Relaxed crystal structures

Ga27As26P (F-43m), relaxed in r2SCAN:
{"group": "F-43m", "cell": {"a": 16.975}, "sites": [["Ga", "4a", 0, 0, 0], ["Ga", "16e", 0.3313, 0.3313, 0.3313], ["Ga", "16e", 0.6667, 0.6667, 0.6667], ["Ga", "24f", 0.3334, 0, 0], ["Ga", "48h", 0.1666, 0.1666, 0.0001], ["As", "16e", 0.5834, 0.5834, 0.5834], ["As", "16e", 0.9167, 0.9167, 0.9167], ["As", "24g", 0.5832, 0.25, 0.25], ["As", "48h", 0.0838, 0.0838, 0.2501], ["P", "4c", 0.25, 0.25, 0.25]]}

Ga27GeAs26 (F-43m), relaxed in r2SCAN:
{"group": "F-43m", "cell": {"a": 17.004}, "sites": [["Ga", "4a", 0, 0, 0], ["Ga", "16e", 0.3319, 0.3319, 0.3319], ["Ga", "16e", 0.6667, 0.6667, 0.6667], ["Ga", "24f", 0.333, 0, 0], ["Ga", "48h", 0.1666, 0.1666, 0.0005], ["Ge", "4c", 0.25, 0.25, 0.25], ["As", "16e", 0.5833, 0.5833, 0.5833], ["As", "16e", 0.9166, 0.9166, 0.9166], ["As", "24g", 0.5831, 0.25, 0.25], ["As", "48h", 0.0834, 0.0834, 0.2506]]}

Ga27As26S (F-43m), relaxed in r2SCAN:
{"group": "F-43m", "cell": {"a": 17.022}, "sites": [["Ga", "4a", 0, 0, 0], ["Ga", "16e", 0.3342, 0.3342, 0.3342], ["Ga", "16e", 0.6667, 0.6667, 0.6667], ["Ga", "24f", 0.3337, 0, 0], ["Ga", "48h", 0.1667, 0.1667, 0.9994], ["As", "16e", 0.5834, 0.5834, 0.5834], ["As", "16e", 0.9167, 0.9167, 0.9167], ["As", "24g", 0.5835, 0.25, 0.25], ["As", "48h", 0.0836, 0.0836, 0.2493], ["S", "4c", 0.25, 0.25, 0.25]]}

Ga27As26Te (F-43m), relaxed in r2SCAN:
{"group": "F-43m", "cell": {"a": 17.098}, "sites": [["Ga", "4a", 0, 0, 0], ["Ga", "16e", 0.3407, 0.3407, 0.3407], ["Ga", "16e", 0.6666, 0.6666, 0.6666], ["Ga", "24f", 0.3338, 0, 0], ["Ga", "48h", 0.167, 0.167, 0.9989], ["As", "16e", 0.5834, 0.5834, 0.5834], ["As", "16e", 0.9168, 0.9168, 0.9168], ["As", "24g", 0.5838, 0.25, 0.25], ["As", "48h", 0.0821, 0.0821, 0.249], ["Te", "4c", 0.25, 0.25, 0.25]]}

Ga27As26S (F-43m), relaxed in r2SCANh:
{"group": "F-43m", "cell": {"a": 17.003}, "sites": [["Ga", "4a", 0, 0, 0], ["Ga", "16e", 0.3344, 0.3344, 0.3344], ["Ga", "16e", 0.6666, 0.6666, 0.6666], ["Ga", "24f", 0.3339, 0, 0], ["Ga", "48h", 0.1668, 0.1668, 0.9994], ["As", "16e", 0.5833, 0.5833, 0.5833], ["As", "16e", 0.9167, 0.9167, 0.9167], ["As", "24g", 0.5836, 0.25, 0.25], ["As", "48h", 0.0836, 0.0836, 0.2493], ["S", "4c", 0.25, 0.25, 0.25]]}

Ga27BiAs26 (F-43m), relaxed in r2SCAN:
{"group": "F-43m", "cell": {"a": 17.074}, "sites": [["Ga", "4a", 0, 0, 0], ["Ga", "16e", 0.339, 0.339, 0.339], ["Ga", "16e", 0.6665, 0.6665, 0.6665], ["Ga", "24f", 0.3331, 0, 0], ["Ga", "48h", 0.1668, 0.1668, 0.9998], ["Bi", "4c", 0.25, 0.25, 0.25], ["As", "16e", 0.5832, 0.5832, 0.5832], ["As", "16e", 0.9167, 0.9167, 0.9167], ["As", "24g", 0.5835, 0.25, 0.25], ["As", "48h", 0.082, 0.082, 0.2499]]}

Ga27As26N (F-43m), relaxed in r2SCAN:
{"group": "F-43m", "cell": {"a": 16.871}, "sites": [["Ga", "4a", 0, 0, 0], ["Ga", "16e", 0.3213, 0.3213, 0.3213], ["Ga", "16e", 0.6671, 0.6671, 0.6671], ["Ga", "24f", 0.3336, 0, 0], ["Ga", "48h", 0.1663, 0.1663, 0.0005], ["As", "16e", 0.5837, 0.5837, 0.5837], ["As", "16e", 0.9167, 0.9167, 0.9167], ["As", "24g", 0.5829, 0.25, 0.25], ["As", "48h", 0.0863, 0.0863, 0.2503], ["N", "4c", 0.25, 0.25, 0.25]]}

Ga32As31N (P-43m), no spin, relaxed in r2SCAN:
{"group": "P-43m", "cell": {"a": 11.259}, "sites": [["N", "1a", 0, 0, 0], ["As", "1b", 0.5, 0.5, 0.5], ["As", "3c", 0, 0.5, 0.5], ["As", "3d", 0.5, 0, 0], ["As", "12i", 0.2438, 0.2438, 0.0002], ["As", "12i", 0.2496, 0.2496, 0.4999], ["Ga", "4e", 0.1059, 0.1059, 0.1059], ["Ga", "4e", 0.625, 0.625, 0.625], ["Ga", "12i", 0.125, 0.125, 0.6259], ["Ga", "12i", 0.6279, 0.6279, 0.1247]]}

Ga27SiAs26 (F-43m), relaxed in r2SCAN:
{"group": "F-43m", "cell": {"a": 16.994}, "sites": [["Ga", "4a", 0, 0, 0], ["Ga", "16e", 0.3309, 0.3309, 0.3309], ["Ga", "16e", 0.6667, 0.6667, 0.6667], ["Ga", "24f", 0.3329, 0, 0], ["Ga", "48h", 0.1665, 0.1665, 0.0006], ["Si", "4c", 0.25, 0.25, 0.25], ["As", "16e", 0.5833, 0.5833, 0.5833], ["As", "16e", 0.9166, 0.9166, 0.9166], ["As", "24g", 0.5831, 0.25, 0.25], ["As", "48h", 0.0836, 0.0836, 0.2507]]}

Ga27SbAs26 (F-43m), relaxed in r2SCAN:
{"group": "F-43m", "cell": {"a": 17.052}, "sites": [["Ga", "4a", 0, 0, 0], ["Ga", "16e", 0.3374, 0.3374, 0.3374], ["Ga", "16e", 0.6665, 0.6665, 0.6665], ["Ga", "24f", 0.3332, 0, 0], ["Ga", "48h", 0.1668, 0.1668, 0.9999], ["Sb", "4c", 0.25, 0.25, 0.25], ["As", "16e", 0.5832, 0.5832, 0.5832], ["As", "16e", 0.9167, 0.9167, 0.9167], ["As", "24g", 0.5835, 0.25, 0.25], ["As", "48h", 0.0824, 0.0824, 0.25]]}

Ga27As26Se (F-43m), relaxed in r2SCAN:
{"group": "F-43m", "cell": {"a": 17.051}, "sites": [["Ga", "4a", 0, 0, 0], ["Ga", "16e", 0.3368, 0.3368, 0.3368], ["Ga", "16e", 0.6667, 0.6667, 0.6667], ["Ga", "24f", 0.3338, 0, 0], ["Ga", "48h", 0.1668, 0.1668, 0.9992], ["As", "16e", 0.5834, 0.5834, 0.5834], ["As", "16e", 0.9168, 0.9168, 0.9168], ["As", "24g", 0.5836, 0.25, 0.25], ["As", "48h", 0.083, 0.083, 0.2491], ["Se", "4c", 0.25, 0.25, 0.25]]}

Ga27BiAs26 (F-43m), relaxed in PBEsol:
{"group": "F-43m", "cell": {"a": 17.049}, "sites": [["Ga", "4a", 0, 0, 0], ["Ga", "16e", 0.339, 0.339, 0.339], ["Ga", "16e", 0.6664, 0.6664, 0.6664], ["Ga", "24f", 0.3331, 0, 0], ["Ga", "48h", 0.1668, 0.1668, 0.9998], ["Bi", "4c", 0.25, 0.25, 0.25], ["As", "16e", 0.5832, 0.5832, 0.5832], ["As", "16e", 0.9167, 0.9167, 0.9167], ["As", "24g", 0.5836, 0.25, 0.25], ["As", "48h", 0.0821, 0.0821, 0.2498]]}
